Relaxed point defects in LaVO4 (I41/amd)

Each is one defect in a periodic cell, named by the atoms that it adds and removes. Nearby atoms may have rearranged, and its site needn't be the most stable one. Unless it was free, the lattice is the bulk crystal's, which may come from another functional.

Si in place of one V atom (La8O32SiV7, charge -1), loosely relaxed in r2SCAN:
48
Lattice="0 7.467 -6.5432 7.467 0 -6.5432 -7.467 0 -6.5432" pbc="T T T"
O -1.337 5.589 -16.604
O 1.333 5.59 -16.603
V -0.003 5.58 -15.513
O -3.718 6.924 -15
O 3.716 6.924 -14.999
O -0.001 4.249 -14.425
O -0.005 6.889 -14.414
V -3.734 5.6 -13.903
V 3.733 5.6 -13.902
La -0.002 1.864 -13.84
O -5.058 5.617 -12.806
O -2.411 5.584 -12.804
O 2.408 5.583 -12.807
O 5.058 5.616 -12.807
La -0.001 5.507 -12.22
O 0.001 0.584 -11.68
O 0.002 3.149 -11.684
O -3.739 3.203 -11.209
O 3.735 3.202 -11.208
Si 0 1.867 -10.64
La -3.735 5.6 -10.625
La 3.735 5.604 -10.634
O -1.336 5.604 -10.062
O 1.334 5.603 -10.061
O -1.279 1.87 -9.595
O 1.279 1.87 -9.593
La -3.634 1.866 -9.054
La 3.635 1.864 -9.049
V -0.001 5.616 -8.971
O -3.716 4.274 -8.454
O 3.716 4.276 -8.457
O 0 4.309 -7.868
O -0.002 6.947 -7.885
La -0.001 1.864 -7.433
O -5.026 1.865 -6.859
O 5.025 1.864 -6.858
O -2.391 1.864 -6.84
O 2.388 1.867 -6.84
V -3.722 1.865 -5.753
V 3.72 1.866 -5.754
La -0.003 5.696 -5.674
O 0.001 0.527 -5.174
O 0 3.206 -5.178
O -3.731 0.529 -4.663
O 3.727 0.53 -4.664
V 0.001 1.867 -4.087
O -1.342 1.868 -3.003
O 1.343 1.867 -3.002

Si in place of one V atom (La8O32SiV7, charge +1), loosely relaxed in r2SCAN:
48
Lattice="0 7.467 -6.5432 7.467 0 -6.5432 -7.467 0 -6.5432" pbc="T T T"
O -1.346 5.582 -16.632
O 1.312 5.584 -16.634
V -0.015 5.585 -15.542
O -3.731 6.931 -15.006
O 3.694 6.93 -14.999
O -0.017 6.925 -14.464
O -0.012 4.264 -14.44
La -0.016 1.867 -13.898
V -3.751 5.602 -13.913
V 3.717 5.6 -13.908
O -5.079 5.622 -12.821
O -2.421 5.583 -12.822
O 2.39 5.577 -12.815
O 5.047 5.623 -12.816
La -0.014 5.572 -12.258
O -0.017 0.576 -11.651
O -0.02 3.152 -11.655
O -3.754 3.195 -11.196
O 3.734 3.196 -11.197
Si -0.016 1.866 -10.642
La -3.75 5.599 -10.636
La 3.717 5.6 -10.637
O -1.344 5.61 -10.093
O 1.312 5.61 -10.088
O -1.3 1.864 -9.626
O 1.273 1.871 -9.632
La -3.724 1.867 -9.029
La 3.692 1.866 -9.025
V -0.018 5.61 -8.998
O -3.724 4.269 -8.455
O 3.698 4.271 -8.46
O -0.017 4.271 -7.92
O -0.021 6.932 -7.898
La -0.016 1.863 -7.385
O -5.078 1.868 -6.821
O -2.418 1.857 -6.845
O 2.384 1.873 -6.839
O 5.044 1.86 -6.828
V -3.738 1.864 -5.743
V 3.709 1.867 -5.744
La -0.014 5.623 -5.714
O -0.016 0.533 -5.189
O -0.021 3.195 -5.19
O 3.704 0.535 -4.654
O -3.741 0.537 -4.649
V -0.019 1.864 -4.097
O -1.349 1.867 -3.005
O 1.313 1.864 -3.004

Si in place of one V atom (La8O32SiV7, atomic moments summing to 0.9 μB), loosely relaxed in r2SCAN:
48
Lattice="0 7.467 -6.5432 7.467 0 -6.5432 -7.467 0 -6.5432" pbc="T T T"
O -1.331 5.587 -16.623
O 1.326 5.586 -16.623
V -0.002 5.587 -15.53
O -3.718 6.927 -14.998
O 3.717 6.927 -14.997
O -0.001 4.268 -14.422
O -0.002 6.921 -14.446
La -0.001 1.865 -13.897
V -3.734 5.601 -13.901
V 3.733 5.6 -13.902
O -5.062 5.616 -12.808
O -2.407 5.585 -12.806
O 2.405 5.585 -12.807
O 5.06 5.615 -12.807
La 0 5.585 -12.241
O -0.001 0.581 -11.65
O 0.002 3.152 -11.655
O -3.746 3.195 -11.193
O 3.742 3.195 -11.192
Si 0.001 1.869 -10.637
La -3.735 5.6 -10.627
La 3.732 5.6 -10.629
O -1.33 5.61 -10.079
O 1.328 5.609 -10.078
O -1.283 1.868 -9.621
O 1.283 1.87 -9.619
La -3.714 1.866 -9.028
La 3.714 1.865 -9.029
V -0.002 5.61 -8.986
O -3.717 4.272 -8.452
O 3.718 4.273 -8.453
O -0.002 4.277 -7.902
O -0.002 6.93 -7.881
La -0.001 1.864 -7.373
O -5.057 1.864 -6.827
O -2.405 1.864 -6.846
O 2.403 1.866 -6.847
O 5.055 1.865 -6.827
V -3.725 1.865 -5.741
V 3.724 1.865 -5.741
La -0.004 5.615 -5.7
O 0.001 0.537 -5.182
O 0 3.194 -5.185
O -3.724 0.536 -4.647
O 3.723 0.536 -4.647
V 0 1.867 -4.088
O -1.33 1.868 -2.995
O 1.33 1.867 -2.994

Rh in place of one V atom (La8O32RhV7, charge -2), loosely relaxed in r2SCAN:
48
Lattice="0 7.467 -6.5432 7.467 0 -6.5432 -7.467 0 -6.5432" pbc="T T T"
O -1.341 5.696 -16.68
O 1.342 5.684 -16.676
V 0 5.658 -15.591
O -3.753 6.923 -14.994
O 3.757 6.925 -14.996
O -0.004 4.287 -14.59
O -0.001 6.901 -14.417
La 0.002 1.868 -13.941
V -3.729 5.601 -13.902
V 3.736 5.605 -13.902
O -5.05 5.577 -12.81
O -2.41 5.623 -12.807
O 2.415 5.629 -12.81
O 5.057 5.581 -12.81
La 0.007 5.482 -12.311
O 0.037 0.515 -12.063
O 0.028 3.205 -12.049
O -3.646 3.21 -11.139
O 3.64 3.211 -11.139
Rh -0.037 1.843 -10.638
La -3.734 5.601 -10.625
La 3.735 5.6 -10.632
O -1.34 5.497 -10.136
O 1.344 5.511 -10.131
O -1.354 1.895 -9.204
O 1.332 1.888 -9.227
La -3.641 1.872 -8.958
La 3.609 1.868 -8.963
V 0 5.536 -9.047
O 3.761 4.28 -8.451
O -3.754 4.281 -8.448
O -0.011 6.909 -8.049
O 0.007 4.301 -7.864
La 0.003 1.866 -7.328
O -5.035 1.87 -6.865
O 5.037 1.864 -6.855
O -2.43 1.856 -6.677
O 2.424 1.862 -6.68
La 0.003 5.7 -5.767
V -3.803 1.865 -5.679
V 3.797 1.865 -5.68
O -0.004 0.503 -5.145
O -0.006 3.22 -5.148
O -3.837 0.523 -4.592
O 3.831 0.525 -4.589
V -0.007 1.861 -4.089
O -1.366 1.864 -3.035
O 1.352 1.862 -3.032

Rh in place of one V atom (La8O32RhV7, atomic moments summing to 2 μB), loosely relaxed in r2SCAN:
48
Lattice="0 7.467 -6.5432 7.467 0 -6.5432 -7.467 0 -6.5432" pbc="T T T"
O -1.326 5.648 -16.664
O 1.325 5.645 -16.664
V -0.001 5.627 -15.565
O -3.754 6.927 -14.996
O 3.752 6.927 -14.996
O -0.002 4.284 -14.501
O 0.001 6.929 -14.444
La -0.002 1.866 -13.963
V -3.733 5.601 -13.902
V 3.734 5.6 -13.902
O -5.059 5.582 -12.809
O -2.408 5.62 -12.808
O 2.408 5.62 -12.81
O 5.06 5.58 -12.809
La 0.002 5.595 -12.304
O -0.007 0.554 -11.927
O 0.017 3.182 -11.929
O -3.684 3.192 -11.15
O 3.678 3.192 -11.149
Rh -0.003 1.867 -10.638
La -3.735 5.599 -10.626
La 3.733 5.6 -10.63
O -1.325 5.545 -10.123
O 1.324 5.549 -10.12
O -1.313 1.859 -9.343
O 1.31 1.886 -9.344
La -3.727 1.866 -8.971
La 3.724 1.865 -8.968
V -0.002 5.569 -9.022
O -3.75 4.272 -8.45
O 3.754 4.273 -8.451
O -0.004 6.912 -7.96
O -0.001 4.27 -7.894
La 0 1.864 -7.308
O -5.068 1.864 -6.833
O -2.429 1.862 -6.766
O 2.425 1.865 -6.767
O 5.066 1.866 -6.83
La 0 5.609 -5.755
V -3.773 1.864 -5.703
V 3.769 1.865 -5.703
O 0 0.529 -5.169
O -0.004 3.202 -5.17
O -3.791 0.539 -4.604
O 3.785 0.539 -4.605
V -0.002 1.865 -4.09
O -1.34 1.867 -3.013
O 1.335 1.865 -3.012

Rh in place of one V atom (La8O32RhV7, charge -4), loosely relaxed in r2SCAN:
48
Lattice="0 7.467 -6.5432 7.467 0 -6.5432 -7.467 0 -6.5432" pbc="T T T"
O -1.342 5.662 -16.681
O 1.351 5.661 -16.657
V -0.004 5.636 -15.58
O -3.745 6.912 -15.028
O 3.755 6.901 -15.013
O 0.048 4.257 -14.583
O -0.087 6.864 -14.386
La -0.004 1.857 -13.877
V -3.732 5.583 -13.92
V 3.735 5.584 -13.906
O -5.047 5.558 -12.811
O -2.417 5.615 -12.81
O 2.407 5.594 -12.798
O 5.064 5.576 -12.798
La -0.03 5.448 -12.302
O 0.402 0.481 -12.075
O -0.411 3.24 -12.077
O -3.659 3.204 -11.175
O 3.657 3.196 -11.151
Rh -0.003 1.865 -10.647
La -3.734 5.587 -10.638
La 3.737 5.586 -10.641
O -1.347 5.519 -10.115
O 1.346 5.517 -10.139
O 1.373 1.458 -9.216
O -1.382 2.266 -9.213
La 3.583 1.817 -8.988
La -3.587 1.884 -8.99
V 0.008 5.543 -9.039
O -3.755 4.268 -8.47
O 3.75 4.254 -8.484
O -0.042 6.923 -8.043
O 0.09 4.319 -7.84
La -0.004 1.857 -7.412
O 5.007 1.755 -6.902
O -5.01 1.938 -6.906
O -2.408 1.8 -6.701
O 2.402 1.907 -6.702
La 0.033 5.742 -5.755
V 3.781 1.846 -5.706
V -3.788 1.854 -5.704
O -0.002 0.501 -5.161
O -0.004 3.216 -5.161
O -3.811 0.499 -4.628
O 3.798 0.506 -4.605
V -0.003 1.857 -4.098
O -1.361 1.853 -3.036
O 1.356 1.864 -3.039

Rh in place of one V atom (La8O32RhV7, charge -3, atomic moments summing to 1 μB), loosely relaxed in r2SCAN:
48
Lattice="0 7.467 -6.5432 7.467 0 -6.5432 -7.467 0 -6.5432" pbc="T T T"
O -1.338 5.677 -16.675
O 1.342 5.66 -16.636
V -0.011 5.635 -15.567
O -3.747 6.93 -15.013
O 3.767 6.923 -15.01
O 0.007 4.266 -14.557
O -0.081 6.889 -14.401
La 0.006 1.862 -13.897
V -3.727 5.602 -13.908
V 3.734 5.607 -13.9
O -5.045 5.573 -12.801
O -2.412 5.636 -12.796
O 2.404 5.62 -12.797
O 5.062 5.586 -12.795
La -0.025 5.492 -12.293
O 0.371 0.474 -12.03
O -0.343 3.239 -12.011
O -3.668 3.213 -11.177
O 3.655 3.208 -11.139
Rh -0.02 1.847 -10.636
La -3.73 5.605 -10.631
La 3.731 5.6 -10.632
O -1.34 5.523 -10.105
O 1.34 5.525 -10.133
O 1.37 1.525 -9.258
O -1.391 2.239 -9.239
La 3.626 1.843 -8.979
La -3.631 1.898 -8.974
V 0.009 5.557 -9.024
O -3.761 4.288 -8.462
O 3.752 4.271 -8.467
O -0.03 6.931 -8.021
O 0.084 4.311 -7.847
La -0.004 1.872 -7.366
O 5.027 1.786 -6.873
O -5.028 1.951 -6.882
O -2.411 1.832 -6.704
O 2.409 1.875 -6.71
La 0.032 5.703 -5.753
V -3.785 1.873 -5.7
V 3.78 1.857 -5.701
O -0.005 0.509 -5.156
O -0.002 3.214 -5.155
O -3.815 0.524 -4.62
O 3.815 0.528 -4.596
V -0.005 1.861 -4.088
O -1.357 1.859 -3.022
O 1.348 1.868 -3.023

Rh in place of one V atom (La8O32RhV7, charge -1, atomic moments summing to 0.9 μB), relaxed in r2SCAN:
48
Lattice="0 7.467 -6.5432 7.467 0 -6.5432 -7.467 0 -6.5432" pbc="T T T"
O -1.334 5.662 -16.664
O 1.332 5.658 -16.662
V -0.001 5.632 -15.569
O -3.758 6.924 -14.996
O 3.758 6.924 -14.997
O -0.002 4.28 -14.532
O -0.002 6.91 -14.428
La -0.001 1.866 -13.944
V -3.733 5.601 -13.902
V 3.734 5.601 -13.903
O -5.056 5.577 -12.81
O -2.411 5.625 -12.808
O 2.411 5.625 -12.81
O 5.057 5.575 -12.81
La 0.001 5.551 -12.297
O 0.006 0.526 -11.972
O 0.003 3.209 -11.974
O -3.669 3.2 -11.152
O 3.664 3.201 -11.15
Rh -0.003 1.867 -10.637
La -3.734 5.599 -10.627
La 3.734 5.6 -10.63
O -1.333 5.531 -10.12
O 1.333 5.538 -10.119
O -1.34 1.873 -9.298
O 1.337 1.871 -9.298
La -3.683 1.866 -8.978
La 3.679 1.865 -8.974
V -0.001 5.564 -9.025
O -3.756 4.275 -8.451
O 3.759 4.276 -8.452
O -0.005 6.918 -7.99
O 0.004 4.289 -7.88
La 0 1.865 -7.324
O -5.05 1.868 -6.849
O 5.049 1.864 -6.846
O -2.426 1.862 -6.735
O 2.422 1.864 -6.735
La 0 5.652 -5.751
V -3.781 1.865 -5.698
V 3.777 1.864 -5.699
O -0.002 0.519 -5.159
O -0.004 3.211 -5.16
O -3.806 0.53 -4.606
O 3.801 0.53 -4.606
V -0.003 1.865 -4.089
O -1.35 1.866 -3.021
O 1.345 1.865 -3.021

Rh in place of one V atom (La16O64RhV15, charge +2, atomic moments summing to 1.8 μB), relaxed in r2SCAN:
96
Lattice="7.467 -7.467 6.5432 7.467 7.467 6.5432 -7.467 -7.467 6.5432" pbc="T T T"
O -1.318 -1.827 2.967
O 1.319 -1.83 2.968
V 0 -1.837 4.072
La 3.859 1.866 4.111
O 3.735 -3.196 4.632
O 3.736 -0.536 4.631
O 0.001 -0.479 5.137
O -0.002 -3.165 5.164
La -0.001 -5.599 5.725
V 3.735 -1.866 5.725
O 2.415 1.867 6.233
O -5.12 -5.601 6.31
O -2.434 -5.6 6.284
O 2.433 -5.602 6.283
O 5.118 -5.601 6.311
O 5.073 1.867 6.285
O 2.405 -1.866 6.818
O 5.064 -1.865 6.819
La 7.467 -1.739 7.337
La 7.468 5.473 7.336
V -3.763 -5.6 7.376
V 3.76 -5.601 7.377
La 0 -1.877 7.353
V 3.725 1.867 7.363
O 7.47 -6.958 7.897
O -0.001 -6.923 7.892
O 0.001 -4.276 7.892
O 7.468 -4.243 7.897
O 7.467 0.552 7.904
O 7.466 3.183 7.904
O -3.771 -6.92 8.479
O 3.768 -6.92 8.48
O -3.771 -4.282 8.48
O 3.767 -4.282 8.48
O 3.72 0.545 8.456
O 3.721 3.188 8.456
La -3.729 -9.337 8.996
La 3.73 -9.338 8.996
V -0.001 -5.599 8.98
Rh 7.467 -5.6 8.996
La 3.73 -1.863 8.996
V 7.467 1.867 9.014
O -1.321 -9.345 9.537
O 1.321 -9.345 9.537
O -1.321 -1.855 9.536
O 1.321 -1.854 9.536
O 6.149 -1.903 9.512
O 8.787 -1.903 9.512
O -1.316 -5.6 10.09
O 1.314 -5.6 10.091
O 6.111 -5.6 10.098
O 8.822 -5.596 10.099
O 6.143 1.866 10.102
O 8.79 1.868 10.102
V 0 -9.341 10.63
V 0 -1.859 10.629
V 7.468 -1.894 10.617
La 3.744 1.867 10.64
La 11.189 1.866 10.64
La 3.606 -5.6 10.655
O 3.734 -10.662 11.175
O 3.732 -8.003 11.174
O 3.732 -3.198 11.174
O 11.203 -3.198 11.174
O 3.734 -0.538 11.175
O 11.202 -0.538 11.175
O 0 -7.993 11.707
O 7.468 -3.251 11.683
O 0 -3.208 11.706
O 7.468 -0.565 11.708
O -0.001 -10.652 11.759
O 0 -0.548 11.758
La -0.001 -13.067 12.145
V 3.733 -9.333 12.268
La -0.001 -5.6 12.268
V 3.734 -1.868 12.268
V 11.202 -1.868 12.268
La 7.466 -5.599 12.394
O 2.392 -5.601 12.829
O 5.051 -5.6 12.777
O 2.403 -9.333 13.362
O 5.063 -9.332 13.361
O 2.404 -1.869 13.362
O 5.063 -1.867 13.361
O 9.872 -1.868 13.361
O 12.532 -1.868 13.362
V 3.74 -5.6 13.907
La 7.468 -1.855 13.896
O 7.467 -6.924 14.45
O 7.467 -4.275 14.451
O 3.744 -6.922 14.999
O 3.745 -4.279 14.999
La 3.738 -9.331 15.539
V 7.467 -5.6 15.541
O 6.142 -5.6 16.631
O 8.791 -5.599 16.632

Rh in place of one V atom (La16O64RhV15, charge +1, atomic moments summing to 0.9 μB), relaxed in r2SCAN:
96
Lattice="7.467 -7.467 6.5432 7.467 7.467 6.5432 -7.467 -7.467 6.5432" pbc="T T T"
O -1.325 -1.842 2.975
O 1.318 -1.843 2.988
V -0.008 -1.851 4.084
La 3.813 1.867 4.104
O 3.736 -3.195 4.633
O 3.74 -0.538 4.631
O -0.006 -3.184 5.172
O -0.022 -0.518 5.173
La -0.001 -5.6 5.725
V 3.736 -1.866 5.725
O -5.083 -5.578 6.277
O -2.417 -5.594 6.278
O 2.416 -5.607 6.277
O 5.082 -5.624 6.277
O 2.416 1.866 6.257
O 5.072 1.865 6.279
O 2.407 -1.865 6.818
O 5.063 -1.861 6.82
La 7.467 -1.787 7.346
La 7.467 5.522 7.346
V -3.75 -5.593 7.367
V 3.748 -5.609 7.366
La -0.001 -1.878 7.354
V 3.735 1.864 7.366
O 7.577 -6.944 7.832
O 7.359 -4.255 7.833
O 0 -6.925 7.898
O 0.001 -4.276 7.898
O 7.467 0.546 7.904
O 7.467 3.189 7.905
O -3.757 -6.92 8.462
O 3.756 -6.926 8.474
O -3.758 -4.276 8.475
O 3.756 -4.283 8.461
O 3.731 0.54 8.459
O 3.732 3.189 8.459
La -3.735 -9.332 8.996
La 3.73 -9.338 8.997
V 0.001 -5.601 8.988
Rh 7.467 -5.6 8.996
La 3.736 -1.87 8.997
V 7.467 1.867 9.006
O -1.325 -9.336 9.533
O 1.322 -9.335 9.535
O -1.323 -1.866 9.534
O 1.326 -1.865 9.533
O 6.149 -1.89 9.531
O 8.792 -1.89 9.518
O -1.321 -5.601 10.09
O 1.322 -5.601 10.09
O 6.142 1.866 10.096
O 8.791 1.868 10.096
O 8.811 -5.708 10.162
O 6.123 -5.494 10.161
V -0.002 -9.333 10.627
La 3.655 -5.602 10.647
V 0.002 -1.868 10.627
V 7.475 -1.881 10.627
La 3.744 1.867 10.64
La 11.189 1.865 10.639
O 3.733 -10.66 11.173
O 3.732 -8.004 11.176
O 3.728 -3.197 11.174
O 11.202 -3.198 11.176
O 3.732 -0.54 11.176
O 11.199 -0.542 11.172
O -0.001 -10.652 11.736
O -0.001 -7.995 11.714
O 0.001 -3.205 11.714
O 7.49 -3.215 11.716
O 0 -0.549 11.736
O 7.474 -0.549 11.715
La -0.001 -13.067 12.18
V 3.732 -9.333 12.268
La 0.001 -5.6 12.268
V 3.732 -1.87 12.268
V 11.202 -1.868 12.268
La 7.467 -5.6 12.357
O 2.395 -5.6 12.821
O 5.051 -5.6 12.8
O 2.402 -9.333 13.361
O 5.059 -9.334 13.364
O 2.405 -1.873 13.363
O 5.062 -1.87 13.361
O 9.876 -1.866 13.365
O 12.531 -1.868 13.361
V 3.731 -5.599 13.909
La 7.469 -1.855 13.897
O 7.467 -6.927 14.451
O 7.467 -4.273 14.451
O 3.734 -6.923 15.001
O 3.735 -4.275 15.003
La 3.737 -9.331 15.54
V 7.467 -5.6 15.54
O 6.14 -5.6 16.629
O 8.794 -5.6 16.629

Mn in place of one V atom (La8MnO32V7, charge +2), loosely relaxed in r2SCAN:
48
Lattice="0 7.467 -6.5432 7.467 0 -6.5432 -7.467 0 -6.5432" pbc="T T T"
O -1.312 5.612 -16.656
O 1.31 5.608 -16.656
V -0.001 5.61 -15.55
O -3.737 6.931 -15
O 3.736 6.932 -14.999
O -0.001 6.98 -14.493
O -0.002 4.293 -14.423
La -0.002 1.868 -13.979
V -3.733 5.6 -13.906
V 3.733 5.6 -13.907
O -5.065 5.596 -12.813
O -2.402 5.603 -12.812
O 2.401 5.605 -12.814
O 5.065 5.596 -12.813
La 0.002 5.688 -12.299
O 0.002 0.582 -11.595
O -0.004 3.151 -11.601
O -3.726 3.176 -11.157
O 3.719 3.175 -11.156
Mn -0.001 1.868 -10.633
La -3.735 5.599 -10.632
La 3.732 5.599 -10.637
O -1.313 5.591 -10.112
O 1.309 5.586 -10.111
O -1.284 1.869 -9.667
O 1.284 1.873 -9.67
La -3.823 1.866 -8.966
La 3.822 1.864 -8.967
V -0.002 5.589 -9.006
O -3.737 4.266 -8.455
O 3.739 4.267 -8.456
O -0.003 4.219 -7.947
O -0.001 6.908 -7.882
La -0.002 1.865 -7.286
O -5.116 1.862 -6.776
O -2.427 1.863 -6.842
O 2.424 1.864 -6.845
O 5.113 1.866 -6.776
La -0.001 5.512 -5.757
V -3.745 1.864 -5.718
V 3.742 1.864 -5.719
O 0.001 0.556 -5.193
O -0.001 3.176 -5.195
O -3.744 0.552 -4.611
O 3.746 0.554 -4.612
V 0 1.867 -4.089
O -1.311 1.868 -2.986
O 1.31 1.867 -2.985

Mn in place of one V atom (La8MnO32V7, charge -2, atomic moments summing to 3.8 μB), loosely relaxed in r2SCAN:
48
Lattice="0 7.467 -6.5432 7.467 0 -6.5432 -7.467 0 -6.5432" pbc="T T T"
O -1.341 5.647 -16.649
O 1.345 5.629 -16.63
V -0.003 5.618 -15.556
O -3.732 6.925 -15.004
O 3.739 6.918 -14.997
O 0.006 4.263 -14.523
O -0.037 6.885 -14.411
La -0.002 1.864 -13.851
V -3.734 5.601 -13.91
V 3.733 5.601 -13.901
O -5.05 5.596 -12.814
O -2.418 5.606 -12.813
O 2.409 5.599 -12.808
O 5.057 5.603 -12.808
La -0.018 5.475 -12.27
O 0.201 0.512 -11.904
O -0.202 3.22 -11.906
O -3.706 3.213 -11.181
O 3.682 3.206 -11.162
Mn 0 1.867 -10.634
La -3.734 5.6 -10.631
La 3.735 5.602 -10.634
O 1.339 5.546 -10.105
O -1.346 5.566 -10.087
O 1.352 1.666 -9.363
O -1.353 2.069 -9.364
La 3.608 1.847 -8.997
La -3.609 1.884 -8.999
V 0.001 5.578 -9.012
O -3.739 4.282 -8.453
O 3.731 4.276 -8.46
O -0.008 6.933 -7.98
O 0.033 4.312 -7.864
La -0.002 1.864 -7.416
O 5.018 1.832 -6.857
O -5.02 1.899 -6.858
O -2.399 1.859 -6.744
O 2.396 1.874 -6.744
V -3.754 1.868 -5.711
V 3.751 1.864 -5.712
La 0.017 5.724 -5.724
O -0.003 0.516 -5.164
O 0.002 3.214 -5.165
O -3.764 0.521 -4.636
O 3.781 0.527 -4.619
V -0.001 1.865 -4.09
O -1.35 1.863 -3.016
O 1.348 1.868 -3.016

Mn in place of one V atom (La8MnO32V7, charge +1, atomic moments summing to 1 μB), relaxed in r2SCAN:
48
Lattice="0 7.467 -6.5432 7.467 0 -6.5432 -7.467 0 -6.5432" pbc="T T T"
O -1.321 5.591 -16.637
O 1.317 5.593 -16.637
V -0.002 5.599 -15.537
O -3.734 6.93 -15
O 3.732 6.93 -15.001
O -0.005 6.95 -14.465
O -0.002 4.281 -14.418
La -0.001 1.866 -13.939
V -3.734 5.6 -13.906
V 3.733 5.6 -13.906
O -5.063 5.601 -12.81
O -2.406 5.6 -12.81
O 2.404 5.599 -12.812
O 5.063 5.601 -12.812
La 0.001 5.651 -12.276
O 0.02 0.569 -11.642
O -0.021 3.164 -11.645
O -3.739 3.184 -11.175
O 3.739 3.185 -11.173
Mn -0.001 1.868 -10.635
La -3.735 5.599 -10.631
La 3.734 5.601 -10.636
O -1.319 5.604 -10.094
O 1.318 5.606 -10.094
O -1.297 1.886 -9.624
O 1.296 1.852 -9.625
La -3.784 1.866 -8.994
La 3.783 1.865 -8.992
V 0 5.599 -8.993
O -3.732 4.269 -8.456
O 3.733 4.27 -8.456
O 0.002 4.249 -7.918
O -0.001 6.918 -7.876
La -0.001 1.864 -7.329
O -5.085 1.868 -6.804
O -2.417 1.864 -6.848
O 2.414 1.865 -6.849
O 5.084 1.861 -6.804
V -3.735 1.866 -5.73
V 3.732 1.864 -5.731
La -0.002 5.55 -5.728
O 0 0.548 -5.189
O 0 3.184 -5.191
O -3.73 0.547 -4.629
O 3.726 0.546 -4.63
V 0 1.866 -4.09
O -1.319 1.866 -2.991
O 1.318 1.867 -2.99

Mn in place of one V atom (La16MnO64V15, atomic moments summing to 1.9 μB), loosely relaxed in r2SCAN:
96
Lattice="7.467 -7.467 6.5432 7.467 7.467 6.5432 -7.467 -7.467 6.5432" pbc="T T T"
O -1.327 -1.866 2.998
O 1.328 -1.866 2.999
V 0 -1.865 4.093
La 3.731 1.867 4.076
O 3.736 -3.192 4.633
O 3.736 -0.539 4.631
O 0 -3.193 5.186
O 0 -0.54 5.187
La 0.001 -5.6 5.726
V 3.737 -1.865 5.726
O -5.058 -5.601 6.262
O -2.405 -5.6 6.266
O 2.407 -5.6 6.266
O 5.061 -5.6 6.263
O 2.408 1.867 6.253
O 5.059 1.868 6.259
O 2.409 -1.865 6.82
O 5.064 -1.865 6.821
V -3.733 -5.601 7.359
V 3.736 -5.599 7.358
La 0.001 -1.86 7.363
La 7.468 -1.869 7.376
V 3.732 1.868 7.352
La 7.468 5.606 7.375
O 0.002 -6.926 7.906
O 7.471 -6.907 7.922
O 0.002 -4.271 7.905
O 7.471 -4.292 7.916
O 7.469 0.54 7.904
O 7.47 3.196 7.904
O 3.733 0.542 8.448
O 3.734 3.194 8.448
O -3.733 -6.929 8.452
O 3.734 -6.926 8.453
O -3.733 -4.273 8.452
O 3.736 -4.272 8.452
La -3.736 -9.34 8.995
La 3.734 -9.332 8.995
V 0.002 -5.598 8.999
Mn 7.47 -5.598 8.996
La 3.734 -1.866 8.997
V 7.47 1.868 8.997
O -1.326 -9.335 9.546
O 1.326 -9.334 9.545
O -1.326 -1.864 9.545
O 1.327 -1.863 9.545
O 6.14 -1.867 9.542
O 8.796 -1.866 9.542
O -1.327 -5.599 10.092
O 1.33 -5.598 10.092
O 6.162 -5.596 10.073
O 8.775 -5.596 10.077
O 6.141 1.868 10.09
O 8.797 1.868 10.09
V 0 -9.335 10.64
La 3.74 -5.599 10.621
V 0.001 -1.862 10.64
V 7.468 -1.867 10.635
La 3.731 1.867 10.631
La 11.206 1.866 10.632
O 3.734 -10.658 11.174
O 3.735 -8.004 11.174
O 3.734 -3.194 11.175
O 11.203 -3.195 11.175
O 3.735 -0.541 11.175
O 11.203 -0.541 11.174
O 0.001 -10.659 11.741
O 0.001 -8.009 11.734
O 0.001 -3.189 11.734
O 7.467 -3.191 11.732
O 0.001 -0.539 11.741
O 7.468 -0.539 11.728
La 0.002 -13.068 12.274
V 3.734 -9.331 12.269
La 0.001 -5.598 12.269
La 7.467 -5.599 12.264
V 3.734 -1.867 12.269
V 11.203 -1.867 12.269
O 2.412 -5.601 12.803
O 5.062 -5.6 12.796
O 2.406 -9.332 13.363
O 5.06 -9.332 13.363
O 2.405 -1.867 13.362
O 5.06 -1.866 13.363
O 9.876 -1.867 13.362
O 12.531 -1.866 13.363
V 3.738 -5.601 13.896
La 7.467 -1.869 13.907
O 7.47 -6.925 14.447
O 7.47 -4.271 14.447
O 3.737 -6.927 14.992
O 3.737 -4.276 14.992
La 3.734 -9.334 15.539
V 7.469 -5.598 15.542
O 6.142 -5.598 16.635
O 8.797 -5.597 16.636
